Relaxed point defects in Sm3AuO6 (P-1)

Each is one defect in a periodic cell, named by the atoms that it adds and removes. Nearby atoms may have rearranged, and its site needn't be the most stable one. Unless it was free, the lattice is the bulk crystal's, which may come from another functional.

One O vacancy (Au6O35Sm18), relaxed in r2SCANh:
59
Lattice="5.4138 -5.4963 -6.8823 0.215 -11.2332 -0.0046 -0.3278 -10.9951 -13.7674" pbc="T T T"
Sm 5.176 -21.933 -20.517
O 5.117 -17.697 -18.602
O 5.142 -20.628 -18.336
O 4.996 -14.79 -18.001
Au 4.458 -22.338 -17.445
Au 4.274 -16.547 -17.208
O 3.684 -23.997 -16.578
O 3.555 -18.252 -16.481
O 3.466 -15.485 -15.739
O 3.546 -20.858 -15.602
Sm 1.631 -13.908 -15.608
Sm 1.712 -19.515 -15.509
O 5.27 -18.069 -13.928
O 1.565 -12.389 -13.909
O 5.169 -12.441 -13.93
Sm 3.617 -22.12 -13.703
O 1.522 -18.007 -13.689
Sm 3.506 -16.542 -13.602
O 1.679 -15.112 -13.641
O 1.67 -20.788 -13.537
Sm 1.568 -13.653 -11.953
Sm 1.711 -19.383 -11.857
Sm 5.421 -19.275 -11.943
Sm 5.313 -13.661 -11.933
O 3.544 -17.88 -11.657
O 3.43 -12.241 -11.68
O 3.358 -9.425 -11.253
O 3.446 -15.044 -11.249
Au 2.703 -16.664 -10.338
Au 2.619 -11.05 -10.328
O 1.963 -18.296 -9.423
O 1.906 -12.644 -9.351
O 1.886 -15.447 -9.012
O 1.762 -9.835 -9.018
Sm -0.044 -14.097 -8.709
Sm 3.779 -14.027 -8.684
Sm -0.139 -8.457 -8.71
Sm 3.644 -8.43 -8.725
Sm 1.898 -16.83 -7.072
Sm 1.797 -11.214 -7.07
O 3.589 -6.975 -7.032
O 3.807 -12.565 -6.942
Sm 5.406 -5.517 -6.885
O 3.717 -15.343 -6.773
O 3.543 -9.687 -6.8
O 0.174 -15.309 -6.724
O 0.011 -9.713 -6.734
Sm 3.608 -13.87 -5.039
Sm 3.566 -8.211 -5.046
O 1.804 -12.255 -4.926
O 1.705 -6.621 -4.916
O 1.622 -3.806 -4.151
O 1.748 -9.408 -4.149
Au 1.031 -11.144 -3.451
Au 0.9 -5.547 -3.439
O 0.3 -12.86 -2.661
O 0.181 -7.264 -2.706
O 0.208 -10.032 -2.018
O 0.087 -4.445 -1.972
